Relaxed structures from a DFT study of N2 adsorbed on Ru(0001) precovered with 9.8 NH per nm²

They can include metastable forms and reference structures, such as a clean host or a free molecule. Learned potentials proposed many of the starting structures, and made any amorphous part.

A slab (H10N12Ru64), relaxed in rev-vdW-DF2 with the first 32 atoms held:
86
Lattice="10.8425 0 0 -5.4212 9.3898 0 0 0 25" pbc="T T F"
Ru 0 1.565 6
Ru 2.711 1.565 6
Ru 5.421 1.565 6
Ru 8.132 1.565 6
Ru -1.355 3.912 6
Ru 1.355 3.912 6
Ru 4.066 3.912 6
Ru 6.777 3.912 6
Ru -2.711 6.26 6
Ru 0 6.26 6
Ru 2.711 6.26 6
Ru 5.421 6.26 6
Ru -4.066 8.607 6
Ru -1.355 8.607 6
Ru 1.355 8.607 6
Ru 4.066 8.607 6
Ru 1.355 0.783 8.138
Ru 4.066 0.783 8.138
Ru 6.777 0.783 8.138
Ru 9.487 0.783 8.138
Ru 0 3.13 8.138
Ru 2.711 3.13 8.138
Ru 5.421 3.13 8.138
Ru 8.132 3.13 8.138
Ru -1.355 5.477 8.138
Ru 1.355 5.477 8.138
Ru 4.066 5.477 8.138
Ru 6.777 5.477 8.138
Ru -2.711 7.825 8.138
Ru 0 7.825 8.138
Ru 2.711 7.825 8.138
Ru 5.421 7.825 8.138
Ru 2.69 1.577 10.215
Ru 8.15 1.581 10.216
Ru 4.053 3.902 10.231
Ru 6.787 3.907 10.231
Ru -0.004 6.236 10.216
Ru -2.7 6.253 10.231
Ru 2.698 6.261 10.232
Ru -4.064 8.624 10.231
Ru 4.059 8.617 10.232
Ru -0.001 1.548 10.302
Ru 5.417 1.573 10.302
Ru -1.373 3.923 10.304
Ru 1.369 3.922 10.302
Ru 5.419 6.261 10.338
Ru -1.364 8.607 10.302
Ru 1.367 8.601 10.3
Ru 1.367 0.792 12.428
Ru 9.474 0.788 12.428
Ru 0.002 3.13 12.446
Ru 2.708 3.116 12.428
Ru 8.132 3.117 12.431
Ru 5.422 3.163 12.426
Ru -1.343 5.484 12.431
Ru 1.344 5.486 12.428
Ru 4.054 5.47 12.436
Ru 6.788 5.471 12.434
Ru -2.738 7.809 12.426
Ru 2.739 7.809 12.431
Ru 5.422 7.84 12.436
Ru 4.128 0.747 12.489
Ru 6.716 0.747 12.481
Ru 0.001 7.896 12.481
N 2.709 1.567 13.668
N 8.137 1.567 13.666
N 4.058 3.906 13.666
N 6.784 3.907 13.668
N -2.701 6.257 13.668
N 0.001 6.256 13.666
N 2.703 6.255 13.669
N -4.064 8.618 13.666
N 4.068 8.617 13.669
N 0.003 9.389 13.82
N 0.003 3.124 14.392
H 2.686 1.581 14.695
H 8.157 1.577 14.694
H 4.054 3.905 14.694
H 6.787 3.907 14.695
H 0.002 6.232 14.694
H 2.705 6.249 14.697
H -2.699 6.255 14.695
H -4.065 8.624 14.694
H 4.075 8.619 14.696
H 0.007 9.386 14.846
N -0.001 3.123 15.52

A slab (H10N12Ru64), relaxed in rev-vdW-DF2 with the first 32 atoms held:
86
Lattice="10.8425 0 0 -5.4212 9.3898 0 0 0 25" pbc="T T F"
Ru 0 1.565 6
Ru 2.711 1.565 6
Ru 5.421 1.565 6
Ru 8.132 1.565 6
Ru -1.355 3.912 6
Ru 1.355 3.912 6
Ru 4.066 3.912 6
Ru 6.777 3.912 6
Ru -2.711 6.26 6
Ru 0 6.26 6
Ru 2.711 6.26 6
Ru 5.421 6.26 6
Ru -4.066 8.607 6
Ru -1.355 8.607 6
Ru 1.355 8.607 6
Ru 4.066 8.607 6
Ru 1.355 0.783 8.138
Ru 4.066 0.783 8.138
Ru 6.777 0.783 8.138
Ru 9.487 0.783 8.138
Ru 0 3.13 8.138
Ru 2.711 3.13 8.138
Ru 5.421 3.13 8.138
Ru 8.132 3.13 8.138
Ru -1.355 5.477 8.138
Ru 1.355 5.477 8.138
Ru 4.066 5.477 8.138
Ru 6.777 5.477 8.138
Ru -2.711 7.825 8.138
Ru 0 7.825 8.138
Ru 2.711 7.825 8.138
Ru 5.421 7.825 8.138
Ru 0.002 1.58 10.213
Ru 5.419 1.582 10.213
Ru -0.022 6.26 10.231
Ru 5.446 6.262 10.228
Ru 4.079 8.617 10.249
Ru 2.708 1.548 10.254
Ru 8.132 1.569 10.312
Ru -1.329 3.923 10.267
Ru 1.327 3.904 10.278
Ru 4.093 3.902 10.275
Ru 6.745 3.921 10.268
Ru -2.714 6.227 10.263
Ru 2.709 6.236 10.262
Ru -4.07 8.62 10.269
Ru -1.351 8.618 10.268
Ru 1.343 8.616 10.251
Ru 0.034 7.766 12.324
Ru 5.383 7.764 12.324
Ru 2.712 7.907 12.32
Ru 1.403 0.749 12.445
Ru 4.013 0.748 12.439
Ru 0.005 3.077 12.449
Ru 2.711 3.209 12.352
Ru -2.71 7.908 12.439
Ru 6.824 0.707 12.466
Ru 9.441 0.708 12.465
Ru 5.413 3.072 12.452
Ru 8.131 3.14 12.457
Ru 1.416 5.446 12.482
Ru 4.002 5.447 12.474
Ru -1.296 5.48 12.558
Ru 6.715 5.477 12.558
N 0.019 1.474 13.659
N 5.399 1.463 13.66
N -1.316 3.839 13.708
N 6.736 3.837 13.709
N -2.712 6.356 13.672
N 0.131 6.36 13.716
N 5.289 6.352 13.71
N 2.713 0.012 13.775
N 2.713 4.622 13.783
N 2.71 9.298 13.784
H 0.007 1.491 14.685
H 5.402 1.46 14.687
H -1.317 3.818 14.737
H 6.743 3.816 14.738
H 0.125 6.318 14.743
H 5.301 6.294 14.736
H -2.715 6.39 14.7
H 2.725 0.004 14.801
H 2.717 4.665 14.808
H 2.708 9.307 14.809
N 5.774 8.227 16.278
N 5.034 9.03 16.43

A slab (H10N12Ru64), relaxed in rev-vdW-DF2 with the first 32 atoms held:
86
Lattice="10.8425 0 0 -5.4212 9.3898 0 0 0 25" pbc="T T F"
Ru 0 1.565 6
Ru 2.711 1.565 6
Ru 5.421 1.565 6
Ru 8.132 1.565 6
Ru -1.355 3.912 6
Ru 1.355 3.912 6
Ru 4.066 3.912 6
Ru 6.777 3.912 6
Ru -2.711 6.26 6
Ru 0 6.26 6
Ru 2.711 6.26 6
Ru 5.421 6.26 6
Ru -4.066 8.607 6
Ru -1.355 8.607 6
Ru 1.355 8.607 6
Ru 4.066 8.607 6
Ru 1.355 0.783 8.138
Ru 4.066 0.783 8.138
Ru 6.777 0.783 8.138
Ru 9.487 0.783 8.138
Ru 0 3.13 8.138
Ru 2.711 3.13 8.138
Ru 5.421 3.13 8.138
Ru 8.132 3.13 8.138
Ru -1.355 5.477 8.138
Ru 1.355 5.477 8.138
Ru 4.066 5.477 8.138
Ru 6.777 5.477 8.138
Ru -2.711 7.825 8.138
Ru 0 7.825 8.138
Ru 2.711 7.825 8.138
Ru 5.421 7.825 8.138
Ru 6.775 3.879 10.215
Ru -1.35 8.627 10.214
Ru 4.059 8.628 10.214
Ru -0.033 1.567 10.26
Ru 2.738 1.566 10.26
Ru 5.39 1.568 10.309
Ru 8.159 1.565 10.307
Ru -1.348 3.895 10.255
Ru 1.353 3.886 10.259
Ru 4.066 3.895 10.257
Ru -2.714 6.27 10.268
Ru 0.006 6.274 10.259
Ru 2.705 6.278 10.261
Ru 5.424 6.269 10.269
Ru -4.066 8.605 10.305
Ru 1.356 8.591 10.262
Ru -1.357 5.447 12.327
Ru 4.065 5.446 12.327
Ru 4.077 0.743 12.448
Ru 9.476 0.745 12.445
Ru 6.776 0.805 12.437
Ru 5.425 3.131 12.449
Ru 8.131 3.132 12.444
Ru 1.357 5.566 12.429
Ru 0.045 7.779 12.427
Ru 2.661 7.78 12.425
Ru 1.355 0.787 12.453
Ru -0.043 3.129 12.538
Ru 2.752 3.128 12.535
Ru 6.777 5.543 12.455
Ru -2.757 7.764 12.461
Ru 5.47 7.763 12.464
N 4.036 8.518 13.647
N -0.035 1.494 13.702
N 2.746 1.495 13.702
N 6.78 3.912 13.659
N -1.41 4.008 13.695
N 1.357 4.01 13.659
N 4.121 4.007 13.694
N -1.325 8.518 13.652
N 6.778 7.028 13.799
N 1.354 7.058 13.768
N 6.78 0.789 14.377
H -0.037 1.486 14.731
H 2.751 1.49 14.731
H -1.437 3.939 14.721
H 4.147 3.939 14.719
H 6.784 3.908 14.686
H 1.36 4.03 14.687
H -1.31 8.518 14.679
H 4.021 8.519 14.674
H 6.779 7.007 14.825
H 1.354 7.066 14.795
N 6.781 0.763 15.506

A slab (H10N12Ru64), relaxed in rev-vdW-DF2 with the first 32 atoms held:
86
Lattice="10.8425 0 0 -5.4212 9.3898 0 0 0 25" pbc="T T F"
Ru 0 1.565 6
Ru 2.711 1.565 6
Ru 5.421 1.565 6
Ru 8.132 1.565 6
Ru -1.355 3.912 6
Ru 1.355 3.912 6
Ru 4.066 3.912 6
Ru 6.777 3.912 6
Ru -2.711 6.26 6
Ru 0 6.26 6
Ru 2.711 6.26 6
Ru 5.421 6.26 6
Ru -4.066 8.607 6
Ru -1.355 8.607 6
Ru 1.355 8.607 6
Ru 4.066 8.607 6
Ru 1.355 0.783 8.138
Ru 4.066 0.783 8.138
Ru 6.777 0.783 8.138
Ru 9.487 0.783 8.138
Ru 0 3.13 8.138
Ru 2.711 3.13 8.138
Ru 5.421 3.13 8.138
Ru 8.132 3.13 8.138
Ru -1.355 5.477 8.138
Ru 1.355 5.477 8.138
Ru 4.066 5.477 8.138
Ru 6.777 5.477 8.138
Ru -2.711 7.825 8.138
Ru 0 7.825 8.138
Ru 2.711 7.825 8.138
Ru 5.421 7.825 8.138
Ru 0 1.581 10.213
Ru 5.419 1.582 10.214
Ru -0.022 6.26 10.231
Ru 5.447 6.262 10.228
Ru 1.342 8.617 10.249
Ru 4.079 8.618 10.248
Ru 2.708 1.549 10.253
Ru 8.132 1.57 10.315
Ru -1.329 3.922 10.268
Ru 1.327 3.903 10.279
Ru 4.093 3.903 10.275
Ru 6.746 3.921 10.269
Ru -2.714 6.227 10.263
Ru 2.71 6.234 10.261
Ru -4.069 8.62 10.267
Ru -1.351 8.619 10.268
Ru 0.034 7.766 12.324
Ru 5.384 7.766 12.323
Ru 2.71 7.906 12.312
Ru 1.404 0.749 12.44
Ru 4.013 0.749 12.44
Ru 2.712 3.209 12.353
Ru -2.709 7.908 12.438
Ru 6.823 0.706 12.469
Ru 9.442 0.706 12.47
Ru 0.008 3.073 12.451
Ru 5.413 3.073 12.452
Ru 8.131 3.141 12.464
Ru 1.416 5.446 12.481
Ru 4.004 5.449 12.477
Ru -1.294 5.48 12.555
Ru 6.713 5.479 12.56
N 0.024 1.466 13.664
N 5.399 1.463 13.661
N -1.312 3.842 13.708
N 6.732 3.841 13.711
N -2.709 6.356 13.671
N 0.131 6.36 13.715
N 5.289 6.36 13.715
N 2.709 0.014 13.773
N 2.713 4.622 13.783
N 2.709 9.283 13.782
H 0.033 1.463 14.69
H 5.405 1.46 14.687
H -1.293 3.834 14.736
H 6.721 3.826 14.739
H 0.124 6.315 14.742
H 5.293 6.317 14.742
H -2.706 6.388 14.699
H 2.709 0.011 14.8
H 2.716 4.664 14.808
H 2.7 9.253 14.805
N 7.775 1.948 16.429
N 8.81 2.254 16.65

A slab (H10N10Ru64), relaxed in rev-vdW-DF2 with the first 32 atoms held:
84
Lattice="10.8425 0 0 -5.4212 9.3898 0 0 0 25" pbc="T T F"
Ru 0 1.565 6
Ru 2.711 1.565 6
Ru 5.421 1.565 6
Ru 8.132 1.565 6
Ru -1.355 3.912 6
Ru 1.355 3.912 6
Ru 4.066 3.912 6
Ru 6.777 3.912 6
Ru -2.711 6.26 6
Ru 0 6.26 6
Ru 2.711 6.26 6
Ru 5.421 6.26 6
Ru -4.066 8.607 6
Ru -1.355 8.607 6
Ru 1.355 8.607 6
Ru 4.066 8.607 6
Ru 1.355 0.783 8.138
Ru 4.066 0.783 8.138
Ru 6.777 0.783 8.138
Ru 9.487 0.783 8.138
Ru 0 3.13 8.138
Ru 2.711 3.13 8.138
Ru 5.421 3.13 8.138
Ru 8.132 3.13 8.138
Ru -1.355 5.477 8.138
Ru 1.355 5.477 8.138
Ru 4.066 5.477 8.138
Ru 6.777 5.477 8.138
Ru -2.711 7.825 8.138
Ru 0 7.825 8.138
Ru 2.711 7.825 8.138
Ru 5.421 7.825 8.138
Ru 2.693 1.575 10.224
Ru 8.147 1.579 10.223
Ru 4.054 3.901 10.23
Ru 6.785 3.905 10.229
Ru -0.005 6.24 10.224
Ru -2.7 6.256 10.229
Ru 2.698 6.263 10.231
Ru -4.062 8.623 10.23
Ru 4.058 8.617 10.231
Ru -0.002 1.558 10.297
Ru 5.417 1.576 10.303
Ru -1.367 3.919 10.303
Ru 1.361 3.918 10.297
Ru 5.42 6.261 10.341
Ru -1.367 8.606 10.303
Ru 1.368 8.6 10.3
Ru 1.35 0.804 12.445
Ru 9.492 0.799 12.441
Ru 0.002 3.129 12.351
Ru 2.689 3.125 12.445
Ru 8.15 3.125 12.445
Ru 5.422 3.16 12.426
Ru -1.341 5.464 12.444
Ru 1.344 5.465 12.441
Ru 4.053 5.468 12.434
Ru 6.791 5.469 12.431
Ru -2.736 7.81 12.426
Ru 2.737 7.81 12.429
Ru 5.423 7.842 12.434
Ru 4.128 0.747 12.491
Ru 6.716 0.747 12.481
Ru 0.001 7.896 12.481
N 2.702 1.571 13.673
N 8.145 1.569 13.668
N 4.059 3.906 13.668
N 6.784 3.906 13.668
N 0.003 6.248 13.668
N -2.701 6.257 13.668
N 2.704 6.255 13.669
N -4.063 8.618 13.668
N 4.068 8.617 13.669
N 0.004 9.388 13.825
H 2.695 1.575 14.7
H 8.153 1.571 14.695
H 4.062 3.91 14.696
H 6.78 3.913 14.696
H 0.006 6.239 14.694
H -2.708 6.257 14.695
H 2.713 6.252 14.696
H -4.066 8.614 14.696
H 4.076 8.611 14.696
H 0.01 9.385 14.851
